Relaxed point defects in CaLu2S4 (Pnma)

Each is one defect in a periodic cell, named by the atoms that it adds and removes. Nearby atoms may have rearranged, and its site needn't be the most stable one. Unless it was free, the lattice is the bulk crystal's, which may come from another functional.

Ca in place of one Lu atom (Ca25Lu47S96, charge -1), relaxed in r2SCAN:
168
Lattice="-12.7554 -11.4713 0 12.7554 -11.4713 0 0 -11.4713 12.9504" pbc="T T T"
S -3.28 -18.145 0.349
S 9.476 -14.359 0.349
S -3.293 -14.335 0.34
S -3.297 -10.513 0.335
S 9.475 -10.516 0.337
S -3.296 -6.696 0.336
Lu 7.731 -8.61 1.049
Ca 1.673 -21.987 1.088
Ca 1.679 -18.16 1.086
Lu -5.013 -16.251 1.063
Lu 7.74 -16.251 1.061
Ca 1.679 -14.333 1.066
Lu -5.011 -12.425 1.063
Lu 7.736 -12.422 1.052
Ca 1.712 -10.516 1.051
Lu -5.019 -8.603 1.061
Ca 1.678 -6.697 1.064
Ca 1.679 -2.872 1.087
S -0.395 -23.901 1.537
S -0.395 -20.07 1.536
S -6.807 -18.152 1.547
S 5.943 -18.167 1.54
S -0.393 -16.245 1.537
S 5.952 -14.35 1.547
S -6.805 -14.331 1.539
S -0.398 -12.424 1.533
S -6.812 -10.516 1.536
S -0.4 -8.606 1.532
S -0.394 -4.785 1.538
S 6.012 -10.518 1.628
Lu -1.89 -21.985 2.606
Lu -1.883 -18.158 2.613
Lu -1.872 -14.333 2.612
Lu 10.874 -14.343 2.614
Lu -1.873 -10.515 2.608
Lu -1.879 -6.696 2.608
S 2.764 -20.07 3.089
S -9.986 -16.255 3.094
S 2.771 -16.249 3.095
S -9.989 -12.434 3.088
S 2.77 -12.426 3.102
S 2.766 -8.606 3.104
S -3.605 -20.065 3.381
S 9.143 -16.262 3.38
S -3.609 -16.237 3.38
S -3.611 -12.424 3.378
S 9.153 -12.435 3.383
S -3.615 -8.608 3.376
Lu 4.492 -21.988 3.859
Lu -8.259 -18.172 3.862
Lu 4.494 -18.164 3.867
Lu -8.258 -14.342 3.861
Lu 4.503 -14.333 3.856
Lu 4.513 -10.516 3.852
S -0.432 -25.816 4.936
S -0.443 -21.989 4.932
S 5.975 -20.08 4.944
S -0.436 -18.155 4.939
S -6.78 -16.252 4.944
S 5.974 -16.252 4.943
S -0.429 -14.338 4.941
S -6.78 -12.425 4.944
S -0.432 -10.519 4.947
S -0.432 -6.689 4.939
S -6.784 -20.068 4.97
S 5.971 -12.435 4.969
Lu 1.358 -23.896 5.407
Ca -4.709 -21.987 5.364
Lu 1.35 -20.077 5.409
Ca -4.705 -18.164 5.378
Ca 8.051 -18.164 5.382
Lu 1.367 -16.251 5.408
Lu -11.388 -16.25 5.407
Ca -4.703 -14.339 5.38
Ca 8.05 -14.338 5.377
Lu 1.373 -12.428 5.405
Ca -4.704 -10.516 5.394
Lu 1.365 -8.604 5.406
S 3.072 -21.986 6.107
S -9.674 -18.159 6.139
S 3.077 -18.169 6.135
S -9.674 -14.334 6.132
S 3.087 -14.346 6.135
S 3.084 -10.515 6.139
S -3.081 -23.9 6.807
S -3.085 -20.076 6.812
S 9.672 -20.072 6.816
S -3.081 -16.254 6.809
S 9.674 -16.246 6.81
S -3.083 -12.432 6.816
Lu -1.356 -25.808 7.539
Lu -1.359 -21.987 7.538
Lu -1.362 -18.165 7.542
Lu 11.391 -18.161 7.537
Lu -1.36 -14.341 7.537
Lu -1.371 -10.517 7.543
Ca 4.689 -23.887 7.58
Ca -8.051 -20.074 7.569
Ca 4.689 -20.085 7.58
Ca 4.708 -16.258 7.568
Ca -8.05 -16.246 7.568
Ca 4.705 -12.429 7.568
S 0.438 -27.727 8.005
S 0.429 -23.902 8.002
S -5.977 -21.988 8.009
S 6.779 -21.986 8.023
S 0.424 -20.07 8.004
S -5.977 -18.157 8.005
S 6.786 -18.165 7.995
S 0.438 -16.249 8.005
S -5.971 -14.337 7.991
S 6.779 -14.344 8.004
S 0.436 -12.426 8.003
S 0.43 -8.606 8.003
Lu -4.495 -23.903 9.079
Lu -4.501 -20.072 9.084
Lu 8.254 -20.072 9.115
Lu 8.256 -16.254 9.09
Lu -4.498 -16.244 9.089
Lu -4.502 -12.432 9.11
S 3.52 -21.987 9.467
S 3.622 -25.828 9.567
S -9.14 -21.988 9.573
S -9.142 -18.176 9.57
S 3.617 -18.146 9.565
S 3.618 -14.327 9.57
S -2.769 -25.811 9.849
S 10.004 -18.154 9.846
S -2.75 -14.347 9.845
S -2.773 -21.986 9.851
S 9.999 -21.989 9.852
S -2.774 -18.163 9.85
Lu 1.888 -27.723 10.34
Lu 1.905 -23.892 10.346
Lu -10.88 -20.08 10.334
Lu 1.901 -20.085 10.344
Lu 1.888 -16.246 10.34
Lu 1.88 -12.427 10.34
S 0.403 -29.642 11.416
S -5.94 -27.704 11.419
S 0.384 -25.826 11.391
S 6.913 -24.003 11.422
S -5.937 -23.892 11.412
S 0.385 -21.988 11.412
S -5.944 -20.082 11.413
S 6.908 -19.969 11.42
S 0.385 -18.146 11.389
S -5.94 -16.274 11.417
S 0.402 -14.333 11.419
S 0.397 -10.517 11.42
Ca 5.072 -21.988 11.823
Ca -1.687 -31.544 11.863
Ca -1.672 -27.726 11.86
Lu -7.73 -25.811 11.885
Lu 5.027 -25.79 11.892
Ca -1.669 -23.901 11.858
Lu -7.737 -21.989 11.885
Ca -1.668 -20.071 11.857
Lu -7.737 -18.163 11.885
Lu 5.02 -18.184 11.89
Ca -1.672 -16.249 11.859
Ca -1.687 -12.431 11.864
S 3.307 -27.735 12.612
S 3.269 -23.952 12.616
S -9.453 -23.897 12.612
S -9.456 -20.08 12.608
S 3.267 -20.024 12.616
S 3.306 -16.235 12.611

One Ca vacancy (Ca23Lu48S96, charge -2), relaxed in r2SCAN:
167
Lattice="-12.7554 -11.4713 0 12.7554 -11.4713 0 0 -11.4713 12.9504" pbc="T T T"
S -3.315 -18.156 0.341
S -3.292 -14.338 0.339
S 9.442 -14.345 0.34
S -3.28 -10.514 0.345
S 9.46 -10.514 0.349
S -3.294 -6.693 0.338
Ca 1.669 -18.282 1.096
Lu 7.737 -16.253 1.067
Lu -5.018 -16.246 1.07
Ca 1.675 -14.359 1.101
Lu -5.015 -12.424 1.063
Lu 7.753 -12.423 1.084
Ca 1.677 -10.514 1.1
Lu -5.018 -8.605 1.061
Lu 7.752 -8.607 1.087
Ca 1.674 -6.67 1.1
Ca 1.669 -2.747 1.096
S -0.44 -20.03 1.547
S 5.955 -18.161 1.546
S -0.397 -16.251 1.544
S -6.8 -14.338 1.548
S 5.946 -14.336 1.549
S 12.316 -12.472 1.548
S -0.396 -12.426 1.543
S 5.943 -10.516 1.548
S -0.397 -8.604 1.543
S -0.397 -4.778 1.544
S -6.81 -18.164 1.551
S -6.786 -10.516 1.564
Lu -1.785 -21.986 2.582
Lu -1.885 -18.177 2.613
Lu -1.882 -14.348 2.615
Lu 10.87 -14.325 2.615
Lu -1.88 -10.515 2.628
Lu -1.883 -6.682 2.615
S 2.777 -20.013 3.131
S -9.989 -16.26 3.107
S 2.767 -16.24 3.107
S -9.98 -12.489 3.132
S 2.767 -12.423 3.105
S 2.765 -8.607 3.105
S -3.616 -20.082 3.393
S 9.127 -16.265 3.386
S -3.627 -16.237 3.386
S -3.61 -12.425 3.385
S 9.139 -12.419 3.392
S -3.611 -8.604 3.384
Lu 4.414 -21.986 3.799
Lu -8.262 -18.162 3.876
Lu 4.489 -18.169 3.88
Lu -8.266 -14.333 3.884
Lu 4.498 -14.341 3.875
Lu 4.496 -10.514 3.878
S 5.967 -20.086 4.944
S -0.437 -14.339 4.941
S -6.787 -12.415 4.946
S -0.44 -6.688 4.942
S -0.436 -25.82 4.957
S -0.44 -21.985 4.965
S -6.782 -20.077 4.959
S -0.437 -18.15 4.957
S -6.776 -16.263 4.965
S 5.979 -16.24 4.965
S 5.974 -12.424 4.959
S -0.442 -10.514 4.962
Lu 1.372 -23.899 5.376
Ca -4.685 -21.986 5.372
Lu 1.372 -20.069 5.374
Ca -4.698 -18.167 5.388
Ca 8.042 -18.172 5.39
Lu -11.388 -16.254 5.416
Lu 1.367 -16.245 5.416
Ca -4.714 -14.329 5.389
Ca 8.057 -14.334 5.388
Lu 1.354 -12.425 5.42
Ca -4.722 -10.514 5.388
Lu 1.352 -8.601 5.421
S 3.074 -21.984 6.134
S -9.675 -18.169 6.147
S 3.082 -14.331 6.145
S 3.077 -10.513 6.148
S 3.077 -18.145 6.166
S -9.679 -14.354 6.168
S -3.075 -23.896 6.828
S -3.074 -20.076 6.828
S 9.68 -20.083 6.831
S 9.679 -16.251 6.819
S -3.077 -16.247 6.817
S -3.073 -12.417 6.827
Lu -1.351 -25.807 7.546
Lu -1.344 -21.986 7.543
Lu -1.355 -18.162 7.546
Lu 11.396 -18.168 7.547
Lu -1.355 -14.332 7.544
Ca 4.703 -23.897 7.553
Ca -8.053 -20.078 7.589
Ca 4.703 -20.073 7.553
Ca -8.051 -16.255 7.578
Ca 4.704 -16.244 7.579
Ca 4.702 -12.422 7.588
Lu -1.333 -10.515 7.607
S 0.435 -27.722 8.021
S 0.446 -23.902 8.019
S -5.961 -21.985 8.006
S 6.771 -21.985 8.013
S 0.443 -20.068 8.017
S -5.969 -18.166 8.02
S 6.78 -18.159 8.015
S 0.436 -16.249 8.021
S -5.976 -14.34 8.012
S 6.786 -14.333 8.02
S 0.455 -12.445 8.003
S 0.452 -8.583 8.003
Lu -4.495 -23.894 9.108
Lu -4.493 -20.074 9.108
Lu 8.257 -20.074 9.102
Lu -4.489 -16.249 9.094
Lu 8.266 -16.248 9.096
Lu -4.496 -12.425 9.096
S 3.622 -25.805 9.586
S -9.122 -21.986 9.585
S 3.616 -21.986 9.578
S 3.621 -18.167 9.586
S -9.14 -18.15 9.561
S 3.618 -14.349 9.561
S -2.758 -25.81 9.864
S -2.756 -21.985 9.865
S 9.951 -21.986 9.874
S -2.758 -18.159 9.865
S 9.992 -18.162 9.863
S -2.76 -14.337 9.86
Lu 1.895 -27.729 10.35
Lu 1.888 -23.902 10.344
Lu 1.884 -20.071 10.339
Lu 1.896 -16.24 10.349
Lu -10.862 -20.098 10.391
Lu 1.894 -12.401 10.392
S 0.337 -10.514 11.258
S 0.402 -29.628 11.414
S 0.406 -25.81 11.425
S -5.933 -23.882 11.425
S 6.809 -23.897 11.425
S 0.408 -21.986 11.428
S -5.934 -20.09 11.424
S 6.806 -20.073 11.428
S 0.407 -18.16 11.424
S 6.82 -16.256 11.417
S -5.936 -16.244 11.416
S 0.402 -14.343 11.414
Ca -1.637 -31.554 11.904
Ca -1.667 -27.729 11.877
Lu -7.741 -25.794 11.882
Lu 5.019 -25.817 11.903
Ca -1.666 -23.899 11.868
Lu 5.02 -21.986 11.898
Ca -1.665 -20.072 11.869
Lu -7.743 -18.179 11.88
Lu 5.018 -18.152 11.905
Ca -1.666 -16.243 11.877
Ca -1.636 -12.417 11.905
Lu -7.801 -21.987 11.96
S 3.301 -27.725 12.625
S -9.423 -23.931 12.605
S 3.298 -23.898 12.625
S 3.296 -20.074 12.622
S -9.424 -20.042 12.604
S 3.3 -16.246 12.626
